Relaxed structures: amorphous SiO2/HfO2 with an oxide layer of 75% Ca and 25% Ta

Each slab has the added oxide between SiO2 below and HfO2 above. Learned potentials melted, quenched and relaxed it. DFT then relaxed only its middle, for up to 12 steps.

A slab (Ca6Hf24O107Si24Ta2), relaxed in r2SCAN:
163
Lattice="10.5 0 0 0 10.5 0 0 0 29" pbc="T T F"
O 2.996 5.014 5.177
O 5.246 6.572 5.518
O 5.366 3.873 5.578
Si 4.455 5.193 5.88
O 0.257 4.085 6.142
O 7.318 8.254 6.113
Si 1.819 4.564 6.245
O 7.016 1.911 6.317
O 10.146 8.079 6.467
Si 5.887 7.631 6.603
O 3.101 0.407 6.699
Si 5.922 2.995 6.838
O 2.465 3.141 6.766
O 1.563 6.036 6.908
O 4.772 8.794 6.856
Si 8.675 8.676 6.95
O 8.685 10.321 6.999
Si 0.922 7.451 7.347
O 2.119 8.527 7.285
Si 8.118 1.306 7.351
Si 3.167 1.871 7.446
Si 3.418 9.474 7.431
O 9.255 2.443 7.462
O 4.248 5.209 7.538
O 4.739 2.2 7.595
Si 10.026 3.853 7.595
O 6.521 4.073 7.929
O 9.201 5.213 7.996
O 6.17 6.789 7.976
Si 5.619 5.339 8.448
O 8.483 7.932 8.376
O 0.644 3.569 8.749
O 7.323 1.287 8.766
O 0.328 7.123 8.841
O 2.486 1.594 8.902
Si 9.276 6.598 8.895
O 3.622 9.763 9.034
Si 3.429 0.652 9.862
O 5.183 5.412 10.009
O 4.907 1.287 10.138
Si 6.544 0.996 10.156
Si 1.423 3.651 10.235
O 8.7 6.132 10.315
O 2.993 3.63 10.459
O 6.707 9.921 10.521
O 0.853 5.019 10.989
O 2.838 6.83 10.994
O 0.721 2.421 11.113
O 7.057 2.046 11.229
Si 4.427 6.388 11.194
O 5.363 7.718 11.169
O 2.697 0.519 11.292
Ca 5.082 3.432 11.441
Si 1.384 6.386 11.623
O 0.093 7.444 11.554
Si 6.547 8.73 11.606
Si 9.025 6.812 11.755
O 8.035 8.11 11.803
Si 1.334 1.154 11.927
O 0.166 0.098 12.063
Ca 8.84 1.553 12.516
O 4.54 5.463 12.476
O 8.947 5.924 13.037
O 6.186 9.338 13.065
O 1.498 6.484 13.276
O 1.735 1.644 13.477
Ca 0.365 8.895 13.456
O 6.383 3.739 13.719
O 6.936 1.185 13.983
O 9.84 2.958 13.974
O 1.767 4.092 14.226
O 9.106 10.097 14.183
Si 0.863 2.737 14.374
Ta 7.356 9.812 14.521
Ca 4.727 5.058 14.619
Si 6.335 2.487 14.719
Si 1.489 5.622 14.66
Ca 8.497 4.698 14.787
O 2.204 9.061 14.927
O 7.651 7.91 15.049
O 5.042 7.508 15.181
O 4.832 2.343 15.403
O 2.834 6.101 15.431
Ca 3.048 0.77 15.717
O 0.259 5.842 15.685
O 1.045 2.208 15.895
Si 6.482 7.295 15.935
Ta 3.271 7.97 16.001
O 7.176 2.842 16.078
O 6.534 5.679 16.179
O 6.72 10.208 16.24
O 4.144 9.415 16.769
O 1.788 7.863 17.447
Hf 5.679 2.609 17.469
O 6.579 7.801 17.524
O 1.782 0.577 17.698
O 1.666 4.203 17.718
O 4.396 4.23 17.686
O 9.656 4.238 17.681
O 4.134 7.032 17.698
O 9.768 0.632 17.799
O 4.39 1.044 17.754
Hf 0.523 2.451 17.839
Hf 0.498 5.909 17.82
O 9.761 7.768 17.793
Hf 5.788 9.891 17.986
Hf 0.553 9.467 18.147
Hf 5.717 5.782 18.215
O 6.796 1.212 18.504
O 6.76 3.943 18.556
Hf 8.487 0.65 19.326
Hf 3.113 0.772 19.31
Hf 3.055 4.161 19.265
Hf 8.509 4.356 19.331
Hf 3.092 7.659 19.299
Hf 8.401 7.765 19.265
O 7.302 9.432 19.347
O 1.82 2.418 19.435
O 1.915 6.037 19.37
O 7.286 6.131 19.46
O 1.936 9.388 19.578
O 9.486 2.498 19.686
O 9.791 5.972 19.688
O 4.494 9.489 19.652
O 4.356 2.521 19.807
O 4.467 5.891 19.846
O 9.779 9.463 19.79
O 3.3 0.736 21.434
O 8.551 0.736 21.424
O 3.301 4.214 21.433
O 8.552 4.213 21.425
O 3.314 7.724 21.429
O 8.565 7.724 21.42
O 0.581 0.726 21.63
O 5.829 0.726 21.629
O 0.582 4.219 21.63
O 5.83 4.219 21.629
O 0.592 7.722 21.62
O 5.84 7.723 21.617
Hf 4.713 2.473 21.92
Hf 9.965 2.472 21.913
Hf 4.725 5.972 21.911
Hf 9.978 5.97 21.907
Hf 4.725 9.473 21.913
Hf 9.977 9.473 21.905
Hf 2.055 0.724 23.021
Hf 7.308 0.725 23.012
Hf 2.057 4.219 23.02
Hf 7.308 4.219 23.013
Hf 2.063 7.721 23.014
Hf 7.315 7.722 23.005
O 0.907 2.472 23.443
O 3.351 2.475 23.402
O 6.16 2.474 23.442
O 8.602 2.474 23.393
O 0.918 5.975 23.438
O 3.359 5.971 23.384
O 6.17 5.977 23.433
O 8.61 5.971 23.375
O 0.917 9.469 23.436
O 3.359 9.475 23.385
O 6.171 9.47 23.435
O 8.61 9.476 23.374

A slab (Ca6Hf24O107Si24Ta2), relaxed in r2SCAN:
163
Lattice="10.5 0 0 0 10.5 0 0 0 29" pbc="T T F"
O 10.183 8.895 5.256
O 0.717 1.18 5.479
O 9.416 6.224 5.527
O 10.373 3.712 5.605
O 7.665 4.291 5.877
O 4.187 0.811 5.974
O 5.076 3.48 6.019
Si 9.2 7.764 6.022
Si 0.645 10.102 5.951
O 7.568 8.087 6.076
O 2.205 9.547 6.107
O 2.51 2.918 6.156
Si 9.216 4.729 6.181
Si 0.905 2.618 6.282
O 4.89 8.663 6.429
Si 3.995 2.358 6.548
Si 6.223 4.49 6.625
O 5.842 6.102 6.586
Si 3.746 9.859 6.647
Si 6.169 7.696 6.885
O 10.27 10.38 7.284
O 9.73 7.758 7.557
O 9.373 4.705 7.811
O 0.59 2.769 7.902
O 4.166 2.169 8.168
O 6.368 3.982 8.152
Si 9.988 9.17 8.298
O 3.679 10.112 8.268
O 6.127 0.39 8.449
O 6.428 7.874 8.508
Si 10.389 3.931 8.824
Si 4.596 0.791 8.93
O 0.977 9.071 8.918
O 8.571 9.499 8.975
O 1.156 4.932 9.104
Si 7.468 0.143 9.439
O 8.449 1.429 9.553
O 2.727 7.217 9.564
Si 6.089 4.199 9.701
O 6.56 5.689 9.956
Si 6.597 7.28 9.984
Si 1.822 5.975 10.093
O 9.753 3.54 10.212
Si 1.647 8.351 10.215
O 4.59 3.937 10.31
O 4.519 0.983 10.529
O 7.071 3.287 10.592
Si 8.553 2.556 10.712
O 0.709 6.981 10.791
O 7.922 7.631 10.851
O 5.307 7.671 10.898
O 6.825 10.451 10.951
O 2.491 5.147 11.341
O 1.892 9.292 11.428
Si 3.88 4.371 11.713
Si 5.542 0.613 11.767
O 8.737 2.286 12.242
O 8.594 5.43 12.295
Si 8.19 6.986 12.349
O 5.004 5.375 12.359
Si 5.224 6.994 12.363
O 4.817 10.04 12.729
O 5.878 1.856 12.764
Ca 0.355 5.537 12.766
O 3.585 3.351 12.909
Ca 7.112 3.963 12.876
O 6.672 7.141 13.11
O 3.973 7.626 13.134
O 9.37 7.656 13.167
Ca 0.592 9.03 13.208
O 0.941 3.418 13.458
Si 4.146 9.094 13.841
Ca 9.634 2.115 14.293
O 2.636 9.517 14.346
Ta 2.404 2.862 14.43
O 1.26 6.916 14.391
O 9.534 10.264 14.497
O 7.524 3.007 14.824
O 3.764 1.446 14.911
Hf 5.795 1.828 14.851
O 6.972 0.343 15.049
O 5.082 8.846 15.109
O 1.25 1.434 15.165
Ca 9.512 6.993 15.44
Si 8.279 9.99 15.449
O 7.548 5.812 15.559
O 7.841 8.454 15.595
O 4.386 6.168 15.794
O 9.802 3.89 15.888
O 2.406 4.074 15.851
Hf 6.148 7.272 15.911
Hf 2.456 6.86 15.977
Ta 2.141 10.448 16.022
O 5.505 3.329 16.211
Hf 7.725 4.08 16.583
O 0.624 9.817 16.83
O 0.571 6.466 16.945
O 2.981 8.626 16.866
O 8.635 0.078 16.995
Hf 0.628 4.431 17.264
O 3.067 0.634 17.476
Hf 4.375 4.466 17.453
O 2.717 5.718 17.729
O 5.93 8.036 17.734
O 6.06 0.309 17.795
O 6.2 5.312 17.779
O 7.782 2.394 17.89
Si 7.553 0.792 18.064
O 9.273 4.771 18.154
Hf 4.484 9.619 18.18
O 8.886 8.088 18.317
O 0.988 2.843 18.442
O 3.772 3.062 18.643
Hf 10.088 9.665 18.59
Hf 9.608 6.534 19.227
Hf 2.546 1.685 19.265
Hf 5.919 6.696 19.294
O 0.795 8.137 19.278
O 8.319 0.31 19.435
Hf 2.43 6.951 19.354
O 4.13 8.091 19.439
Ca 9.456 2.722 19.493
O 4.029 0.266 19.749
O 0.798 0.415 19.687
O 0.878 5.535 19.747
O 4.321 5.572 19.708
O 7.751 5.953 19.849
O 2.547 1.597 21.396
O 6.046 1.595 21.396
O 9.553 1.599 21.398
O 2.545 6.847 21.395
O 6.05 6.844 21.392
O 9.557 6.849 21.395
O 2.543 4.319 21.593
O 6.046 4.317 21.589
O 9.547 4.32 21.589
O 2.548 9.57 21.596
O 6.047 9.567 21.59
O 9.549 9.57 21.595
Hf 0.798 0.185 21.882
Hf 4.296 0.183 21.881
Hf 7.796 0.182 21.881
Hf 0.796 5.437 21.879
Hf 4.294 5.432 21.875
Hf 7.795 5.432 21.877
Hf 2.543 2.847 22.981
Hf 6.044 2.846 22.981
Hf 9.546 2.849 22.982
Hf 2.547 8.096 22.981
Hf 6.047 8.093 22.979
Hf 9.55 8.098 22.983
O 4.298 6.798 23.348
O 7.798 6.8 23.348
O 0.797 1.555 23.354
O 4.295 1.55 23.354
O 7.792 1.55 23.353
O 0.793 3.997 23.408
O 4.295 3.991 23.402
O 7.795 3.993 23.404
O 0.797 6.803 23.355
O 0.799 9.245 23.411
O 4.299 9.24 23.406
O 7.795 9.242 23.407

A slab (Ca6Hf24O107Si24Ta2), relaxed in r2SCAN:
163
Lattice="10.5 0 0 0 10.5 0 0 0 29" pbc="T T F"
O 1.71 0.561 5.237
O 2.025 3.406 5.364
O 2.77 6.049 5.626
O 9.518 6.581 5.616
O 8.828 3.955 5.675
O 4.935 7.755 5.739
O 2.35 8.626 5.744
O 10.242 9.147 5.71
Si 1.447 2 5.957
O 10.325 1.927 6.08
Si 1.227 9.735 6.08
O 7.623 1.511 6.185
Si 3.375 7.465 6.195
Si 2.111 4.739 6.34
O 7.717 8.217 6.291
Si 9.323 7.994 6.399
Si 8.882 2.516 6.452
Si 9.522 5.212 6.459
Si 6.15 8.318 6.711
O 0.576 4.932 6.838
O 5.924 9.937 6.803
Si 6.875 0.625 7.351
O 2.175 1.933 7.415
O 3.033 4.495 7.636
O 1.116 10.161 7.669
O 8.635 5.38 7.826
O 3.365 7.484 7.82
O 9.944 7.774 7.905
O 8.842 2.826 8.05
O 5.944 7.46 8.091
O 8.086 10.448 8.196
O 5.98 1.523 8.343
Si 1.67 0.915 8.567
Si 8.258 4.146 8.802
Si 4.543 7.228 8.909
O 6.67 3.954 9.025
Si 3.347 4.522 9.227
Si 5.775 2.71 9.413
O 2.874 0.208 9.502
Si 10.051 7.755 9.498
O 4.233 3.15 9.551
O 4.394 5.78 9.564
O 0.66 1.491 9.698
Si 8.069 10.039 9.757
O 2.094 4.572 10.129
O 9.748 6.322 10.108
O 4.333 8.396 10.051
O 8.936 8.758 10.06
O 0.936 8.249 10.162
O 8.682 4.183 10.423
O 6.653 9.854 10.431
O 8.768 0.825 10.452
Si 3.576 9.759 10.639
O 6.31 2.367 10.898
Si 10.298 1.043 11.015
O 7.142 6.397 11.014
Si 8.559 5.785 11.112
O 4.617 0.193 11.503
Ca 0.674 4.193 11.668
Si 1.049 8.772 11.722
O 2.624 9.129 11.801
O 0.294 10.23 11.776
O 9.837 2.265 11.971
Si 6.107 10.094 11.971
Ta 7.846 2.311 12.073
Ca 4.097 2.821 12.108
Ca 5.212 6.805 12.06
O 9.33 5.699 12.519
O 5.007 4.782 12.642
O 7.157 0.655 12.687
O 2.015 2.835 12.733
O 0.505 7.727 12.81
O 5.994 8.794 12.846
O 7.588 3.428 13.4
Si 10.455 6.329 13.597
O 1.018 5.156 13.652
O 5.182 2.529 13.943
Hf 5.766 4.507 14.429
Ta 1.557 2.92 14.593
O 10.429 2.159 14.722
O 7.347 5.736 14.873
O 4.754 6.294 14.922
O 9.698 6.719 14.965
O 2.747 1.55 15.097
Ca 6.681 8.626 15.056
O 6.042 0.264 15.64
Hf 4.657 1.686 15.673
Si 8.647 5.731 15.832
O 2.092 4.13 15.95
Ca 8.725 2.001 16.14
O 9.246 4.251 16.142
O 5.317 3.565 16.263
Si 4.675 6.879 16.44
O 4.911 8.483 16.482
O 7.706 8.907 17.097
O 5.888 6.22 17.33
O 3.375 6.417 17.301
O 8.385 6.242 17.36
O 4.37 0.925 17.597
O 10.218 0.924 17.553
Hf 5.936 10.006 17.745
Hf 2.096 4.875 17.801
O 0.359 5.904 17.796
O 7.517 0.814 17.869
O 7.445 3.615 18.046
Hf 5.553 4.359 18.239
Hf 9.253 9.711 18.195
Hf 9.397 4.452 18.283
O 0.761 3.428 18.399
O 0.541 8.781 18.38
O 3.605 3.621 18.498
Hf 7.265 7.074 19.008
O 5.872 8.467 19.071
Hf 0.322 1.69 19.31
Hf 4.009 1.778 19.404
Hf 0.214 7.135 19.386
Ca 3.897 7.42 19.39
Hf 7.425 2.011 19.477
O 8.851 8.213 19.512
O 5.67 2.999 19.734
O 9.204 2.953 19.681
O 2.043 6.025 19.746
O 5.644 0.499 19.778
O 2.175 0.912 19.773
O 5.783 5.75 19.779
O 9.102 5.73 19.817
O 9.169 0.423 19.876
O 0.381 1.715 21.498
O 3.888 1.711 21.504
O 7.388 1.718 21.51
O 0.387 6.961 21.495
O 3.896 6.959 21.5
O 7.403 6.966 21.503
O 0.392 4.432 21.696
O 3.893 4.432 21.7
O 7.392 4.438 21.706
O 0.389 9.687 21.689
O 3.895 9.684 21.692
O 7.393 9.688 21.699
Hf 2.14 0.299 21.977
Hf 5.643 0.302 21.99
Hf 9.141 0.306 21.984
Hf 2.142 5.545 21.982
Hf 5.643 5.55 21.989
Hf 9.145 5.554 21.985
Hf 0.388 2.962 23.088
Hf 3.888 2.961 23.092
Hf 7.39 2.968 23.096
Hf 0.393 8.214 23.078
Hf 3.894 8.213 23.082
Hf 7.398 8.216 23.088
O 2.142 6.918 23.448
O 2.133 1.665 23.453
O 5.636 1.668 23.466
O 9.141 1.673 23.462
O 2.14 4.109 23.516
O 5.637 4.111 23.52
O 9.142 4.116 23.517
O 5.648 6.918 23.459
O 9.152 6.922 23.46
O 2.144 9.359 23.503
O 5.643 9.359 23.512
O 9.146 9.366 23.51

A slab (Ca6Hf24O107Si24Ta2), relaxed in r2SCAN:
163
Lattice="10.5 0 0 0 10.5 0 0 0 29" pbc="T T F"
O 8.546 9.016 5.164
O 9.991 1.163 5.361
O 8.214 6.169 5.393
O 1.482 3.083 5.789
O 9.409 3.753 5.806
Si 7.879 7.685 5.927
Si 9.007 10.452 5.915
O 6.736 4.058 5.989
O 7.59 0.715 6.132
Si 10.462 2.546 6.15
O 2.165 5.665 6.072
O 6.249 7.796 6.082
Si 8.198 4.75 6.236
O 4.088 3.887 6.41
O 3.49 7.952 6.376
Si 2.477 4.132 6.557
O 5.176 10.099 6.598
Si 4.969 8.501 6.82
Si 5.566 3.624 7.038
Si 2.273 7.023 6.971
O 0.841 7.789 7.02
Si 6.334 0.602 7.15
O 9.816 9.944 7.24
O 5.664 2.043 7.351
O 8.616 7.689 7.365
O 10.492 2.224 7.732
Si 10.016 8.405 7.741
O 8.33 4.993 7.853
O 2.137 4.033 8.142
O 5.89 4.426 8.437
O 4.992 8.235 8.409
O 6.987 0.029 8.515
O 2.608 6.528 8.496
Si 7.31 4.896 9.117
Si 0.385 1.913 9.245
O 3.885 10.48 9.209
Si 2.48 5.147 9.287
O 10.397 8.416 9.323
O 1.979 1.707 9.351
Si 4.474 9.043 9.689
O 10.209 0.552 9.831
O 3.939 4.861 9.898
O 7.94 3.713 10.031
Si 3.248 1.134 10.134
O 6.933 6.154 10.154
Si 7.026 10.266 10.153
O 8.268 9.185 10.324
O 10.463 2.971 10.376
Si 9.857 9.574 10.355
O 4.316 2.308 10.484
O 3.333 8.254 10.529
O 1.526 5.169 10.583
O 5.745 9.338 10.62
O 7.223 0.998 11.075
Si 4.307 3.815 11.056
Si 9.162 3.705 11.16
O 9.44 5.239 11.433
O 2.693 0.477 11.51
O 5.76 4.308 11.61
Si 6.169 5.904 11.593
Ca 9.113 7.232 11.791
O 10.326 9.402 11.862
O 4.903 6.822 11.961
Si 3.506 7.655 12.021
O 3.238 4.03 12.242
Si 1.918 5.037 12.192
Ca 0.237 1.24 12.352
O 8.945 2.723 12.429
O 2.392 6.601 12.542
O 7.178 6.268 12.835
Ca 6.675 2.042 12.913
Si 3.438 0.087 12.956
O 3.504 8.909 13.067
O 4.786 0.845 13.176
O 0.944 4.432 13.254
O 2.138 0.575 13.882
O 6.083 3.868 14.302
Ta 7.048 5.351 14.61
O 8.725 5.035 15.138
Ca 0.328 4.342 15.356
O 4.144 10.104 15.631
Ta 2.264 0.692 15.819
Ca 3.199 7.884 15.874
O 6.404 1.655 16.012
O 3.81 2.003 15.959
Ca 3.963 4.253 15.985
O 6.024 6.064 15.999
O 1.123 2.159 16.071
Si 5.007 0.897 16.167
O 2.075 5.797 16.166
O 1.511 9.493 16.172
O 5.188 0.449 17.782
O 5.29 4.102 17.805
O 0.094 4.161 17.793
O 2.557 0.664 17.881
O 7.771 4.111 17.911
O 0.098 7.574 17.911
O 5.251 7.725 17.891
O 2.635 3.977 17.991
O 7.761 7.648 17.978
O 2.6 7.715 18.009
O 7.722 0.527 18.078
O 0.075 0.608 18.051
Hf 6.616 2.393 18.127
Hf 1.362 5.889 18.13
Hf 6.474 5.913 18.143
Hf 1.175 2.412 18.277
Hf 1.147 9.32 18.287
Hf 6.54 9.311 18.416
Hf 9.151 4.166 19.429
Hf 3.862 0.61 19.491
Hf 9.153 0.618 19.503
O 5.08 2.292 19.542
Hf 3.963 4.07 19.468
Hf 9.182 7.537 19.457
Hf 3.937 7.63 19.496
O 5.063 5.862 19.607
O 10.261 2.441 19.715
O 10.311 5.827 19.677
O 10.223 9.308 19.747
O 5.056 9.41 19.799
O 2.515 2.297 19.93
O 7.757 2.377 19.879
O 2.553 5.858 19.857
O 7.748 5.852 19.87
O 2.49 9.423 19.905
O 7.75 9.31 19.991
O 3.656 0.6 21.59
O 8.908 0.602 21.599
O 3.655 4.104 21.592
O 8.905 4.105 21.599
O 3.657 7.602 21.591
O 8.907 7.601 21.598
O 1.128 0.607 21.79
O 6.38 0.609 21.79
O 1.127 4.107 21.787
O 6.379 4.108 21.79
O 1.129 7.606 21.789
O 6.381 7.608 21.792
Hf 2.242 2.358 22.075
Hf 7.494 2.358 22.082
Hf 2.243 5.857 22.075
Hf 7.495 5.857 22.084
Hf 2.244 9.356 22.076
Hf 7.496 9.358 22.083
Hf 4.907 0.606 23.176
Hf 10.16 0.606 23.182
Hf 4.907 4.106 23.176
Hf 10.16 4.106 23.181
Hf 4.907 7.607 23.177
Hf 10.16 7.606 23.181
O 3.613 2.355 23.546
O 3.615 5.858 23.547
O 3.614 9.354 23.548
O 0.806 2.358 23.603
O 6.054 2.357 23.604
O 8.864 2.358 23.555
O 0.807 5.856 23.602
O 6.054 5.856 23.604
O 8.865 5.858 23.557
O 0.806 9.358 23.602
O 6.054 9.359 23.603
O 8.866 9.354 23.556

A slab (Ca6Hf24O107Si24Ta2), relaxed in r2SCAN:
163
Lattice="10.5 0 0 0 10.5 0 0 0 29" pbc="T T F"
O 1.194 2.421 5.258
O 9.444 0.815 5.617
O 1.853 4.984 5.64
O 3.773 2.955 5.683
O 1.628 7.661 5.736
O 5.391 8.342 5.892
O 7.312 9.922 5.916
O 5.031 0.62 6.032
Si 2.246 3.444 5.976
O 3.962 6.274 5.962
O 1.341 10.381 6.037
Si 0.433 1.247 6.08
O 9.752 8.802 6.206
Si 2.404 6.354 6.331
O 6.418 5.698 6.463
Si 0.856 8.887 6.474
Si 5.823 9.786 6.505
Si 8.786 10.09 6.469
Si 4.861 2.137 6.59
O 6.269 3.005 6.602
Si 5.295 6.881 6.605
Si 6.443 4.4 7.455
O 0.125 1.775 7.583
O 2.088 3.343 7.574
O 2.34 6.485 7.96
O 4.353 1.982 8.141
O 1.108 8.76 8.072
O 5.719 9.681 8.134
O 8.699 10.322 8.085
O 5.27 7.155 8.207
O 5.158 4.375 8.45
O 7.704 4.504 8.486
Si 0.986 2.712 8.563
Si 1.553 7.498 8.973
Si 5.941 8.342 9.063
O 0.121 3.906 9.21
Si 4.541 3.134 9.31
O 7.527 8.406 9.453
O 0.339 6.621 9.598
Si 8.222 9.961 9.581
O 1.569 1.698 9.658
O 7.155 0.518 10.056
O 2.535 8.082 10.064
O 3.322 3.818 10.155
Si 7.777 4.444 10.158
Si 0.194 5.114 10.22
O 5.443 2.464 10.439
O 5.086 8.582 10.407
O 7.927 2.928 10.619
O 3.352 0.081 10.731
O 9.16 5.177 10.708
O 9.315 9.659 10.751
Si 3.591 8.978 10.903
Si 2.089 1.056 11.043
Si 6.803 1.784 11.043
O 6.715 5.388 10.954
Ca 8.777 7.337 11.148
O 1.282 4.838 11.355
O 1.007 0.123 11.739
Si 2.669 3.913 11.658
O 2.307 2.338 12.033
O 0.191 8.007 12.146
Si 10.368 9.563 12.088
O 3.306 8.504 12.407
O 6.8 1.416 12.54
Si 6.514 5.822 12.616
O 5.129 6.688 12.668
O 7.684 6.896 12.918
O 3.169 4.606 12.968
Ca 1.569 6.481 13.345
Si 4.33 7.827 13.507
O 9.718 9.983 13.504
O 6.368 4.557 13.56
O 5.281 9.014 14.029
O 9.732 2.09 14.055
Ca 7.463 2.606 14.274
O 0.296 5.089 14.404
Ca 1.302 3.017 14.465
O 3.409 7.109 14.598
Ca 7.899 8.562 14.555
Si 9.982 0.661 14.719
Ca 4.46 5.057 14.988
O 0.963 0.658 15.387
O 6.39 0.612 15.478
O 8.841 0.177 15.735
O 3.642 0.485 15.688
O 2.865 3.807 15.818
Ta 5.125 9.798 15.849
O 8.08 3.983 16.025
Hf 9.653 5.274 15.991
O 8.891 7.19 15.964
O 6.385 8.171 16.184
Hf 2.208 0.37 17.053
O 0.1 3.824 17.174
Hf 7.577 0.607 17.268
O 3.641 9.049 17.302
O 0.906 6.122 17.451
Hf 2.159 4.201 17.569
O 6.257 5.673 17.641
O 3.475 5.903 17.585
O 1.056 9.236 17.6
O 5.893 10.028 17.639
O 6.124 2.349 17.671
Hf 7.625 7.423 17.674
O 1.71 2.119 17.836
O 8.678 5.658 17.847
Hf 2.329 7.568 17.991
O 8.705 1.998 18.116
Hf 7.629 3.908 18.067
O 8.465 9.515 18.091
O 3.761 0.761 18.841
O 3.84 3.741 18.878
Hf 10.463 2.503 19.02
Hf 4.904 5.794 19.062
Hf 10.178 9.21 19.141
Ta 4.982 2.207 19.187
Hf 10.173 5.773 19.195
Hf 4.854 9.341 19.18
O 9.054 7.495 19.32
O 6.22 7.689 19.387
O 9.075 4.024 19.541
O 3.71 7.61 19.46
O 0.486 0.57 19.579
O 1.152 4.2 19.604
O 1.053 7.59 19.623
O 6.196 0.66 19.73
O 6.222 4.032 19.657
O 5.082 2.354 21.269
O 10.332 2.355 21.267
O 5.081 5.857 21.267
O 10.331 5.857 21.266
O 5.081 9.354 21.266
O 10.331 9.357 21.265
O 2.36 2.348 21.463
O 7.61 2.349 21.464
O 2.36 5.847 21.463
O 7.61 5.847 21.465
O 2.36 9.348 21.463
O 7.609 9.348 21.462
Hf 1.247 7.598 21.749
Hf 1.246 0.598 21.752
Hf 6.496 0.597 21.751
Hf 1.247 4.098 21.751
Hf 6.497 4.099 21.752
Hf 6.497 7.598 21.751
Hf 3.833 2.347 22.853
Hf 9.084 2.349 22.853
Hf 3.832 5.847 22.852
Hf 9.083 5.848 22.851
Hf 3.833 9.346 22.851
Hf 9.083 9.348 22.852
O 5.128 0.6 23.223
O 10.378 0.603 23.225
O 5.128 4.102 23.224
O 10.378 4.103 23.221
O 5.128 7.603 23.224
O 10.379 7.603 23.222
O 2.688 0.597 23.277
O 7.938 0.598 23.276
O 2.687 4.097 23.278
O 7.938 4.098 23.28
O 2.687 7.596 23.275
O 7.938 7.598 23.277

A slab (Ca6Hf24O107Si24Ta2), relaxed in r2SCAN:
163
Lattice="10.5 0 0 0 10.5 0 0 0 29" pbc="T T F"
O 4.05 3.231 5.272
O 6.595 4.036 5.345
O 1.349 4.02 5.525
O 7.47 6.649 5.536
O 6.12 1.372 5.682
O 5.039 7.69 5.691
O 3.249 5.728 5.755
Si 5.555 2.891 5.857
O 9.084 4.483 5.944
O 6.96 9.418 5.892
Si 2.902 4.169 6.005
Si 7.578 5.099 6.109
Si 6.583 7.89 6.172
O 8.576 0.774 6.364
Si 0.034 3.964 6.509
Si 3.808 7.034 6.519
Si 7.029 0.372 6.618
O 2.605 8.134 6.629
O 0.008 2.388 6.897
O 0.534 10.145 6.861
Si 9.966 0.881 7.174
O 5.448 2.96 7.463
Si 1.488 8.949 7.515
O 2.979 3.756 7.596
O 6.995 5.216 7.645
O 0.316 5.029 7.701
O 6.71 7.757 7.796
O 4.504 6.445 7.893
O 0.514 7.755 8.071
O 6.599 0.377 8.243
Si 4.164 3.02 8.42
Si 6.077 6.374 8.363
O 2.411 9.719 8.601
O 9.461 0.794 8.703
Si 0.559 6.25 8.712
O 3.743 1.508 8.829
O 9.523 6.266 9.331
Si 3.337 0.106 9.578
Si 6.21 0.273 9.788
O 4.513 3.801 9.799
O 1.72 6.269 9.818
O 6.747 6.337 9.909
O 4.811 9.905 9.926
Si 8.965 0.827 10.24
Si 8.363 6.198 10.425
O 5.844 1.67 10.465
O 7.638 10.354 10.47
O 8.547 2.337 10.649
O 2.401 0.231 10.89
O 10.184 0.323 11.14
Si 5.212 3.018 11.057
O 8.642 4.868 11.286
Si 1.796 7.038 11.28
O 0.799 8.538 11.332
O 8.669 7.432 11.459
O 6.444 3.845 11.642
Si 8.042 3.437 11.749
O 3.249 7.345 11.716
Si 1.081 10.223 11.721
O 4.173 2.697 12.217
O 0.605 6.366 12.187
Si 10.059 7.636 12.315
Ca 5.277 7.446 12.549
O 8.309 2.993 13.246
O 1.167 10.45 13.248
O 9.784 8.27 13.697
Si 3.963 2.667 13.829
O 2.842 3.876 14.082
O 4.848 5.96 14.08
O 3.901 1.138 14.284
O 6.335 8.428 14.254
Ca 8.772 1.192 14.55
O 5.062 3.524 14.77
Si 3.941 4.862 14.836
O 6.397 0.595 14.89
Ca 7.221 4.278 14.904
Ca 1.772 0.601 15.217
O 0.216 2.156 15.229
O 9.976 5.065 15.238
Si 6.778 9.562 15.289
Ca 9.313 7.259 15.595
O 8.284 9.432 15.916
Ca 5.327 7.213 16.093
Ta 4.663 0.668 16.215
O 8.365 2.746 16.167
Ta 10.183 3.598 16.248
O 3.43 5.59 16.169
O 7.455 6.038 16.211
O 3.343 9.763 16.179
O 3.339 2.068 16.43
O 5.867 9.434 16.656
O 6.074 1.331 17.569
O 1.142 3.813 17.575
O 1.301 0.534 17.841
O 1.414 7.598 17.836
O 9.167 7.583 17.906
O 6.552 4.129 17.978
O 9.162 4.151 17.996
O 3.951 7.575 17.982
O 8.842 0.61 18.087
O 6.641 7.548 18.109
Hf 7.868 9.241 18.115
O 3.86 0.507 18.2
Hf 7.722 2.422 18.213
Hf 2.704 5.905 18.155
Hf 2.6 2.292 18.308
O 3.665 4.073 18.283
Hf 7.713 5.829 18.256
Hf 2.584 9.3 18.253
Hf 10.407 0.563 19.45
O 1.134 5.73 19.511
Hf 0.005 7.552 19.453
O 6.39 9.544 19.524
Hf 5.283 0.715 19.594
Hf 5.213 4.11 19.567
Hf 10.473 4.057 19.564
Hf 5.23 7.645 19.576
O 1.07 2.318 19.718
O 1.08 9.328 19.69
O 6.319 5.832 19.816
O 6.412 2.38 19.859
O 9.053 2.399 19.921
O 9.099 5.85 19.941
O 3.809 5.955 19.948
O 9.07 9.265 19.88
O 3.828 2.292 20.011
O 3.807 9.258 19.979
O 4.965 0.595 21.64
O 10.214 0.596 21.634
O 4.962 4.091 21.641
O 10.212 4.092 21.636
O 4.96 7.589 21.635
O 10.209 7.591 21.629
O 2.435 0.594 21.834
O 7.682 0.59 21.831
O 2.432 4.092 21.835
O 7.681 4.089 21.834
O 2.429 7.592 21.824
O 7.68 7.591 21.823
Hf 3.549 2.344 22.125
Hf 8.798 2.341 22.118
Hf 3.546 5.843 22.119
Hf 8.796 5.841 22.113
Hf 3.546 9.341 22.116
Hf 8.796 9.341 22.111
Hf 0.96 0.591 23.222
Hf 6.21 0.588 23.225
Hf 0.957 4.092 23.224
Hf 6.21 4.09 23.226
Hf 0.957 7.591 23.216
Hf 6.209 7.589 23.219
O 2.103 2.342 23.648
O 4.912 2.344 23.605
O 7.355 2.338 23.645
O 10.16 2.344 23.596
O 2.102 5.844 23.642
O 4.91 5.844 23.596
O 7.354 5.842 23.64
O 10.159 5.847 23.592
O 2.104 9.338 23.641
O 4.912 9.34 23.591
O 7.355 9.337 23.641
O 10.161 9.342 23.586
